Relaxed surfaces of MgZr3Tc2 (Fd-3m)

Miller indices refer to the conventional cell with roughly a = 12.3 Å. A slab's termination, or an adsorbate's site, needn't be the most stable one. Unless it was free, the lattice is the bulk crystal's, which may come from another functional.

A (511) slab (20 Mg, 40 Tc and 60 Zr atoms), relaxed in r2SCAN with the first 46 atoms held:
120
Lattice="8.6336 0 0 -4.3168 22.4308 0 0 0 26.6437" pbc="T T F"
Tc 4.97 2.367 11.202
Tc 7.98 2.367 11.202
Zr 0.486 9.606 11.184
Zr 3.831 9.606 11.184
Mg 6.475 4.569 11.345
Mg 0 15.785 11.345
Mg 4.317 15.785 11.345
Tc 2.158 17.359 11.311
Tc -2.158 14.211 11.38
Tc -0.653 6.772 11.488
Tc 4.97 6.772 11.488
Zr -3.831 21.963 11.507
Zr -0.486 21.963 11.507
Zr 2.158 2.264 11.566
Zr 2.158 20.167 11.713
Zr 0.486 12.825 12.094
Zr 3.831 12.825 12.094
Tc -2.158 17.107 12.2
Mg 6.475 8.723 12.52
Tc 6.475 0.339 12.841
Zr 0.486 4.621 12.946
Zr 3.831 4.621 12.946
Zr -2.158 19.71 13.328
Zr 2.158 15.182 13.475
Zr 0.486 17.914 13.534
Zr 3.831 17.914 13.534
Tc -0.653 10.674 13.552
Tc 4.97 10.674 13.552
Tc 2.158 0.087 13.73
Mg 0 1.662 13.695
Mg 4.317 1.662 13.695
Tc 6.475 3.236 13.66
Mg -2.158 12.877 13.695
Tc -0.653 15.08 13.838
Tc 4.97 15.08 13.838
Zr 0.486 7.84 13.857
Zr 3.831 7.84 13.857
Zr 2.158 10.572 13.915
Zr 6.475 6.044 14.062
Zr 0.486 21.133 14.444
Zr 3.831 21.133 14.444
Tc 2.158 2.984 14.549
Mg -2.158 17.031 14.87
Tc 6.475 8.647 15.191
Zr 0.486 12.929 15.296
Zr 3.831 12.929 15.296
Mg 2.158 14.316 7.461
Tc 6.475 0.965 7.654
Tc 2.158 5.671 8.425
Zr -0.495 10.518 8.389
Zr 4.812 10.518 8.389
Mg 0.122 7.467 8.538
Mg 4.195 7.467 8.538
Zr 6.475 3.123 8.636
Mg 2.158 18.92 8.586
Zr -2.158 20.717 8.698
Zr 0.264 1.21 8.839
Zr 4.053 1.21 8.839
Tc 0.96 16.381 8.995
Tc 3.357 16.381 8.995
Tc 2.158 9.301 9.134
Zr -0.478 13.761 9.244
Zr 4.795 13.761 9.244
Zr -2.158 16.419 9.221
Tc 0.245 20.983 9.242
Tc 4.071 20.983 9.242
Zr 2.158 11.904 9.482
Tc 6.475 6.331 9.551
Tc 6.475 8.934 9.666
Zr 0.474 4.532 9.788
Zr 3.842 4.532 9.788
Mg 6.475 0.281 10.169
Tc 2.158 14.448 10.434
Zr -0.411 18.625 10.55
Zr 4.728 18.625 10.55
Zr 2.158 6.904 10.905
Zr -2.158 11.447 10.965
Zr 6.475 1.038 15.768
Zr -0.493 3.81 15.837
Zr 4.81 3.81 15.837
Zr 2.158 5.546 15.814
Mg -2.158 21.14 15.925
Mg 0.043 9.968 15.999
Mg 4.273 9.968 15.999
Tc 2.158 8.331 16.145
Tc -2.158 11.486 16.082
Tc -0.607 18.94 16.13
Tc 4.923 18.94 16.13
Zr 0.462 16.159 16.199
Zr 3.855 16.159 16.199
Tc 0.695 0.979 16.278
Tc 3.622 0.979 16.278
Zr 2.158 18.858 16.261
Zr -2.158 14.328 16.432
Zr -0.418 7.132 16.83
Zr 4.735 7.132 16.83
Tc 2.158 11.273 16.965
Mg 2.158 3.015 17.512
Zr 0.42 21.254 17.538
Zr 3.897 21.254 17.538
Tc -2.158 16.855 17.738
Zr 2.158 13.824 17.91
Tc -2.158 19.533 17.985
Tc 0.22 4.82 18.077
Tc 4.097 4.82 18.077
Zr 6.475 9.391 18.063
Zr -0.481 12.002 18.151
Zr 4.797 12.002 18.151
Zr 4.878 2 18.313
Zr 8.072 2 18.313
Tc 2.158 16.25 18.276
Tc 0.975 9.338 18.375
Tc 3.342 9.338 18.375
Zr -2.158 22.427 18.54
Zr 6.475 5.004 18.631
Mg 2.158 6.801 18.841
Mg 0.309 18.287 18.786
Mg 4.008 18.287 18.786
Zr -0.495 15.26 18.984
Zr 4.812 15.26 18.984

A (311) slab (12 Mg, 24 Tc and 36 Zr atoms), relaxed in r2SCAN with the first 30 atoms held:
72
Lattice="8.6336 0 0 -4.3168 14.3172 0 0 0 25.9523" pbc="T T F"
Tc 6.475 5.069 11.068
Zr 2.158 8.167 11.09
Zr -0.486 9.973 11.181
Zr 4.803 9.973 11.181
Tc 0.653 12.819 11.346
Tc 3.664 12.819 11.346
Zr -2.158 12.658 11.688
Mg 6.475 0.651 11.849
Zr 2.158 2.961 12.01
Tc -0.653 2.8 12.351
Tc 4.97 2.8 12.351
Zr 0.486 5.646 12.516
Zr 3.831 5.646 12.516
Zr -2.158 7.452 12.608
Tc 2.158 10.55 12.63
Zr 0.486 0.439 13.436
Zr 3.831 0.439 13.436
Tc -2.158 10.156 13.465
Mg 6.475 4.555 13.689
Mg 0 11.714 13.689
Mg 4.317 11.714 13.689
Zr 0.486 8.672 13.942
Zr 3.831 8.672 13.942
Tc 2.158 13.273 13.913
Tc -2.158 12.879 14.749
Zr 6.475 1.659 14.771
Zr 0.486 3.465 14.863
Zr 3.831 3.465 14.863
Tc -0.653 6.311 15.028
Tc 4.97 6.311 15.028
Zr -0.098 2.379 7.632
Zr 4.415 2.379 7.632
Mg 2.158 7.448 7.81
Tc 0.873 4.868 7.851
Tc 3.444 4.868 7.851
Zr 6.475 4.712 8.147
Zr -2.158 9.279 8.26
Tc 0.217 9.323 8.837
Tc 4.1 9.323 8.837
Tc 2.158 2.853 9.059
Zr -0.542 12.181 9.056
Zr 4.859 12.181 9.056
Zr 2.158 14.079 9.058
Tc 6.475 2.317 9.582
Zr -0.411 6.825 9.698
Zr 4.728 6.825 9.698
Mg 2.158 11.002 9.787
Mg -0.001 3.897 10.104
Mg 4.318 3.897 10.104
Tc 2.158 5.547 10.208
Zr 0.507 0.849 10.275
Zr 3.81 0.849 10.275
Mg -2.158 8.575 15.41
Zr 2.158 6.108 15.508
Zr 2.158 10.728 15.646
Zr 2.158 0.986 16.066
Tc -0.718 10.759 16.109
Tc 5.035 10.759 16.109
Zr 0.457 13.384 16.117
Zr 3.86 13.384 16.117
Tc 6.475 3.839 16.445
Tc 2.158 3.431 16.949
Tc 6.475 6.597 16.993
Zr 0.453 8.217 17.08
Zr 3.864 8.217 17.08
Zr -0.469 2.101 17.472
Zr 4.785 2.101 17.472
Mg -2.158 12.785 17.705
Mg 0.029 5.123 17.778
Mg 4.288 5.123 17.778
Zr -2.158 9.775 17.996
Tc 2.158 6.764 18.058

A (531) slab (20 Mg, 40 Tc and 60 Zr atoms), relaxed in r2SCAN with the first 47 atoms held:
120
Lattice="14.9539 0 0 -2.4923 14.7447 0 0 0 25.9438" pbc="T T F"
Zr 5.95 5.492 11
Tc 6.608 0.352 11.064
Zr 11.901 3.56 11.052
Zr 11.496 0.395 11.336
Zr 13.427 6.346 11.465
Zr 3.458 10.126 11.516
Tc 8.346 9.875 11.628
Tc 14.085 1.499 11.689
Mg 2.492 13.06 11.658
Zr 4.019 1.248 11.8
Zr 9.004 5.029 11.852
Zr 10.935 10.98 11.981
Zr 1.527 5.882 12.316
Zr 10.53 7.815 12.265
Tc 0.869 11.023 12.252
Tc 1.738 2.821 12.408
Tc 4.985 12.6 12.503
Zr 6.916 2.717 12.6
Mg 1.246 0.211 12.69
Mg 8.723 0.211 12.69
Mg 7.477 7.583 12.69
Zr 8.038 12.449 12.781
Tc 9.969 2.566 12.877
Tc -1.738 12.345 12.972
Tc 14.085 4.143 13.128
Zr 4.424 7.351 13.116
Zr -1.527 9.284 13.064
Zr 4.019 4.186 13.4
Zr 5.95 10.137 13.529
Zr 10.935 13.918 13.58
Mg 12.462 2.106 13.722
Tc 0.869 13.667 13.691
Tc 6.608 5.291 13.753
Zr 11.496 5.04 13.864
Zr 1.527 8.82 13.915
Zr 5.95 0.026 14.045
Tc 10.838 0.069 14.316
Zr 3.053 11.606 14.328
Zr 9.004 9.674 14.38
Tc 9.215 6.613 14.472
Tc 0 1.646 14.567
Zr -0.561 6.509 14.664
Zr 3.053 1.496 14.844
Mg 1.246 4.002 14.754
Mg 8.723 4.002 14.754
Mg 0 11.374 14.754
Tc 2.492 6.358 14.941
Tc 8.77 2.561 7.75
Zr 10.952 3.535 7.954
Zr 6.312 12.206 8.041
Mg 6.057 7.239 8.111
Mg 7.412 0.184 8.194
Mg -1.252 7.433 8.241
Tc -1.206 10.346 8.315
Zr -1.203 12.676 8.29
Zr 10.548 0.361 8.361
Zr 4.456 9.923 8.621
Tc 4.883 4.846 8.69
Zr 8.044 4.901 8.714
Mg 9.75 9.092 8.93
Tc 7.034 9.577 8.967
Tc 12.957 4.849 9.061
Zr 13.405 1.595 9.177
Zr 2.057 14.401 9.158
Tc 11.498 11.033 9.327
Zr 1.436 11.323 9.409
Zr 5.914 2.614 9.494
Zr 10.896 6.333 9.528
Tc 4.112 12.498 9.568
Tc 0.85 6.227 9.798
Zr 8.932 12.031 9.781
Zr 1.553 1.101 9.937
Zr 3.417 7.167 9.933
Tc 8.186 7.177 10.107
Zr 3.114 4.024 10.245
Tc 6.676 13.839 10.162
Zr 8.976 2.138 10.302
Tc 12.347 8.698 10.378
Mg 0.05 3.785 10.469
Zr 11.844 13.587 10.529
Zr 0.521 8.625 10.598
Mg -1.257 11.08 10.749
Tc -0.001 13.518 10.728
Tc 5.75 8.522 10.841
Mg 6.194 11.214 10.754
Zr 11.881 11.185 15.065
Zr 5.963 13.015 15.095
Tc 8.293 1.302 15.242
Tc 6.795 7.946 15.302
Zr 11.501 7.951 15.397
Zr 6.017 3.106 15.609
Zr -1.585 13.975 15.57
Tc 10.783 2.629 15.821
Zr 4.073 8.878 15.811
Zr 9.001 12.597 15.883
Tc 3.448 3.84 15.987
Tc -0.763 9.043 16.022
Zr 13.368 3.884 16.092
Mg 5.036 6.012 16.218
Zr 12.988 0.698 16.266
Tc 7.844 5.719 16.405
Zr 1.418 13.395 16.389
Tc 1.857 10.451 16.474
Zr 6.858 10.249 16.692
Tc 0.383 5.301 16.849
Zr 10.444 5.316 16.802
Tc 10.019 10.499 16.914
Zr 0.969 2.163 16.987
Zr 6.938 0.02 17.05
Tc -1.24 11.787 17.139
Mg 10.106 0.215 17.241
Mg 1.574 7.737 17.169
Zr 8.71 2.906 17.375
Mg 9.004 8.001 17.36
Tc 12.339 9.74 17.394
Zr 3.984 11.603 17.44
Zr 13.512 6.923 17.591
Tc 6.197 12.604 17.658
Zr 11.547 12.695 17.855
Mg 0.119 9.995 18.623

A (211) slab (20 Mg, 40 Tc and 60 Zr atoms), relaxed in r2SCAN with the first 52 atoms held:
120
Lattice="8.6336 0 0 0 21.148 0 0 0 28.8321" pbc="T T F"
Tc 2.158 2.562 11.924
Mg 2.158 7.049 11.924
Tc 2.158 11.536 11.924
Mg 6.475 17.623 11.924
Zr 6.475 9.296 12.485
Zr 6.475 14.583 12.485
Tc 6.475 2.029 12.678
Tc 0.653 9.078 12.793
Tc 3.664 9.078 12.793
Zr 0.486 0.485 12.889
Zr 3.831 0.485 12.889
Zr 0.486 16.346 12.889
Zr 3.831 16.346 12.889
Mg 0 3.525 13.17
Mg 4.317 3.525 13.17
Zr 4.803 6.565 13.45
Zr 8.148 6.565 13.45
Zr 4.803 11.852 13.45
Zr 8.148 11.852 13.45
Tc 4.97 19.119 13.547
Tc 7.98 19.119 13.547
Tc 2.158 5.02 13.662
Zr 2.158 13.614 13.855
Zr 2.158 18.901 13.855
Mg 6.475 0 14.416
Tc 6.475 4.487 14.416
Mg 2.158 10.574 14.416
Tc 6.475 16.661 14.416
Zr 2.158 2.247 14.977
Zr 2.158 7.534 14.977
Tc 2.158 16.128 15.17
Tc 4.97 2.029 15.285
Tc 7.98 2.029 15.285
Zr 4.803 9.296 15.382
Zr 8.148 9.296 15.382
Zr 4.803 14.583 15.382
Zr 8.148 14.583 15.382
Mg 0 17.623 15.662
Mg 4.317 17.623 15.662
Zr 0.486 4.802 15.943
Zr 3.831 4.802 15.943
Zr 0.486 20.663 15.943
Zr 3.831 20.663 15.943
Tc 0.653 12.07 16.039
Tc 3.664 12.07 16.039
Tc 6.475 19.119 16.154
Zr 6.475 6.565 16.348
Zr 6.475 11.852 16.348
Mg 6.475 3.525 16.908
Tc 2.158 9.612 16.908
Mg 2.158 14.099 16.908
Tc 2.158 18.586 16.908
Zr 6.475 2.055 7.502
Tc 0.214 1.734 7.985
Tc 4.103 1.734 7.985
Mg 4.453 17.317 8.078
Mg 8.497 17.317 8.078
Zr 4.757 20.469 8.431
Zr 8.193 20.469 8.431
Zr 4.904 4.666 8.688
Zr 8.046 4.666 8.688
Tc 2.158 18.998 8.896
Mg 2.158 3.368 9.076
Zr 2.158 6.479 9.151
Mg 6.475 14.043 9.214
Tc 6.475 18.79 9.434
Tc 6.475 9.148 9.664
Zr 2.158 0.409 9.96
Zr 2.158 16.299 10.044
Mg 4.413 10.703 10.308
Mg 8.538 10.703 10.308
Zr 4.77 2.169 10.434
Zr 8.181 2.169 10.434
Tc 4.858 15.979 10.449
Tc 8.093 15.979 10.449
Zr 4.846 7.526 10.464
Zr 8.104 7.526 10.464
Tc 2.158 9.257 10.738
Tc 0.702 4.954 10.886
Tc 3.614 4.954 10.886
Zr 0.496 18.843 10.933
Zr 3.82 18.843 10.933
Zr 0.499 13.653 11.022
Zr 3.818 13.653 11.022
Tc 6.475 12.201 11.328
Zr 6.475 4.738 11.445
Zr 6.475 20.618 11.405
Zr 6.475 0.566 17.432
Zr 6.475 16.42 17.39
Tc 6.475 8.965 17.489
Zr 0.495 7.456 17.809
Zr 3.822 7.456 17.809
Zr 0.489 2.315 17.876
Zr 3.827 2.315 17.876
Tc 0.703 16.211 17.956
Tc 3.613 16.211 17.956
Tc 2.158 11.874 18.081
Tc 4.813 5.144 18.393
Tc 8.137 5.144 18.393
Zr 4.845 13.622 18.37
Zr 8.105 13.622 18.37
Zr 4.774 19.018 18.391
Zr 8.177 19.018 18.391
Mg 4.407 10.429 18.53
Mg 8.543 10.429 18.53
Zr 2.158 4.799 18.862
Zr 2.158 20.799 18.885
Tc 6.475 11.992 19.155
Tc 6.475 2.392 19.38
Mg 6.475 7.134 19.582
Zr 2.158 14.736 19.683
Mg 2.158 17.829 19.774
Tc 2.158 2.088 19.861
Zr 4.912 16.53 20.141
Zr 8.039 16.53 20.141
Zr 4.775 0.787 20.411
Zr 8.175 0.787 20.411
Tc 0.206 19.525 20.824
Tc 4.111 19.525 20.824
Zr 6.475 19.177 21.312

A (100) slab (16 Mg, 32 Tc and 48 Zr atoms), relaxed in r2SCAN:
96
Lattice="8.6336 0 0 0 17.2672 0 0 0 27.2098" pbc="T T F"
Mg 2.467 10.792 7.209
Mg 6.167 10.792 7.209
Tc 0 0.949 8.129
Tc 0 3.368 8.129
Tc 0 9.607 8.131
Tc 0 11.977 8.131
Zr 0 6.483 8.508
Zr 0 15.101 8.508
Zr 2.483 4.66 9.048
Zr 6.151 4.66 9.048
Zr 2.483 16.924 9.048
Zr 6.151 16.924 9.048
Zr 2.548 8.211 9.082
Zr 6.085 8.211 9.082
Zr 2.548 13.373 9.082
Zr 6.085 13.373 9.082
Zr 4.317 2.158 9.85
Zr 4.317 10.792 9.772
Tc 1.532 2.158 9.989
Tc 7.102 2.158 9.989
Tc 1.55 10.792 10.015
Tc 7.083 10.792 10.015
Mg 0 0.063 10.623
Mg 0 4.254 10.623
Mg 0 8.676 10.623
Mg 0 12.908 10.623
Tc 1.523 6.462 10.899
Tc 7.111 6.462 10.899
Tc 1.523 15.122 10.899
Tc 7.111 15.122 10.899
Zr 4.317 6.447 11.292
Zr 4.317 15.137 11.292
Zr 2.641 0.483 12.089
Zr 5.993 0.483 12.089
Zr 2.641 3.834 12.089
Zr 5.993 3.834 12.089
Zr 2.642 9.121 12.082
Zr 5.992 9.121 12.082
Zr 2.642 12.463 12.082
Zr 5.992 12.463 12.082
Zr 0 2.158 12.812
Zr 0 10.792 12.791
Tc 0 4.958 13.201
Tc 0 8.001 13.202
Tc 0 13.583 13.202
Tc 0 16.627 13.201
Mg 2.158 6.48 13.605
Mg 6.475 6.48 13.605
Mg 2.158 15.104 13.605
Mg 6.475 15.104 13.605
Tc 4.317 4.958 14.009
Tc 4.317 8.001 14.007
Tc 4.317 13.583 14.007
Tc 4.317 16.627 14.009
Zr 4.317 2.158 14.398
Zr 4.317 10.792 14.418
Zr 1.676 0.483 15.121
Zr 6.958 0.483 15.121
Zr 1.676 3.834 15.121
Zr 6.958 3.834 15.121
Zr 1.675 9.121 15.128
Zr 6.958 9.121 15.128
Zr 1.675 12.463 15.128
Zr 6.958 12.463 15.128
Zr 0 6.447 15.917
Zr 0 15.137 15.917
Tc 2.794 6.462 16.31
Tc 5.84 6.462 16.31
Tc 2.794 15.122 16.31
Tc 5.84 15.122 16.31
Mg 4.317 0.063 16.587
Mg 4.317 4.254 16.587
Mg 4.317 8.676 16.587
Mg 4.317 12.908 16.587
Tc 2.785 2.158 17.221
Tc 5.849 2.158 17.221
Tc 2.766 10.792 17.195
Tc 5.867 10.792 17.195
Zr 0 2.158 17.36
Zr 0 10.792 17.438
Zr 1.769 8.211 18.128
Zr 6.865 8.211 18.128
Zr 1.769 13.373 18.128
Zr 6.865 13.373 18.128
Zr 1.834 4.66 18.162
Zr 6.8 4.66 18.162
Zr 1.834 16.924 18.162
Zr 6.8 16.924 18.162
Zr 4.317 6.483 18.702
Zr 4.317 15.101 18.702
Tc 4.317 0.949 19.08
Tc 4.317 3.368 19.08
Tc 4.317 9.607 19.078
Tc 4.317 11.977 19.078
Mg 1.85 10.792 20.001
Mg 6.783 10.792 20.001

A (100) slab (8 Mg, 16 Tc and 24 Zr atoms), relaxed in r2SCAN with the first 17 atoms held:
48
Lattice="8.6336 0 0 0 8.6336 0 0 0 26.7479" pbc="T T F"
Zr 2.158 4.317 11.392
Zr 4.803 2.644 12.079
Zr 8.148 2.644 12.079
Zr 4.803 5.989 12.079
Zr 8.148 5.989 12.079
Zr 6.475 0 12.766
Tc 0.653 0 13.143
Tc 3.664 0 13.143
Mg 2.158 2.158 13.605
Mg 2.158 6.475 13.605
Tc 0.653 4.317 14.067
Tc 3.664 4.317 14.067
Zr 6.475 4.317 14.444
Zr 4.803 1.673 15.131
Zr 8.148 1.673 15.131
Zr 4.803 6.961 15.131
Zr 8.148 6.961 15.131
Mg 6.475 2.493 7.22
Mg 6.475 6.141 7.22
Tc 5.299 0 8.097
Tc 7.652 0 8.097
Zr 2.158 0 8.433
Zr 0.443 2.563 9.094
Zr 3.874 2.563 9.094
Zr 0.443 6.071 9.094
Zr 3.874 6.071 9.094
Zr 6.475 4.317 9.787
Tc 6.475 1.561 9.985
Tc 6.475 7.072 9.985
Mg 4.374 0 10.58
Mg 8.576 0 10.58
Tc 2.158 1.5 10.915
Tc 2.158 7.133 10.915
Zr 2.158 0 15.928
Tc 2.158 2.779 16.318
Tc 2.158 5.854 16.318
Mg 4.371 4.317 16.599
Mg 8.58 4.317 16.599
Tc 6.475 2.789 17.221
Tc 6.475 5.845 17.221
Zr 6.475 0 17.385
Zr 0.322 1.852 18.177
Zr 3.995 1.852 18.177
Zr 0.322 6.782 18.177
Zr 3.995 6.782 18.177
Zr 2.158 4.317 18.649
Tc 5.239 4.317 19.083
Tc 7.712 4.317 19.083
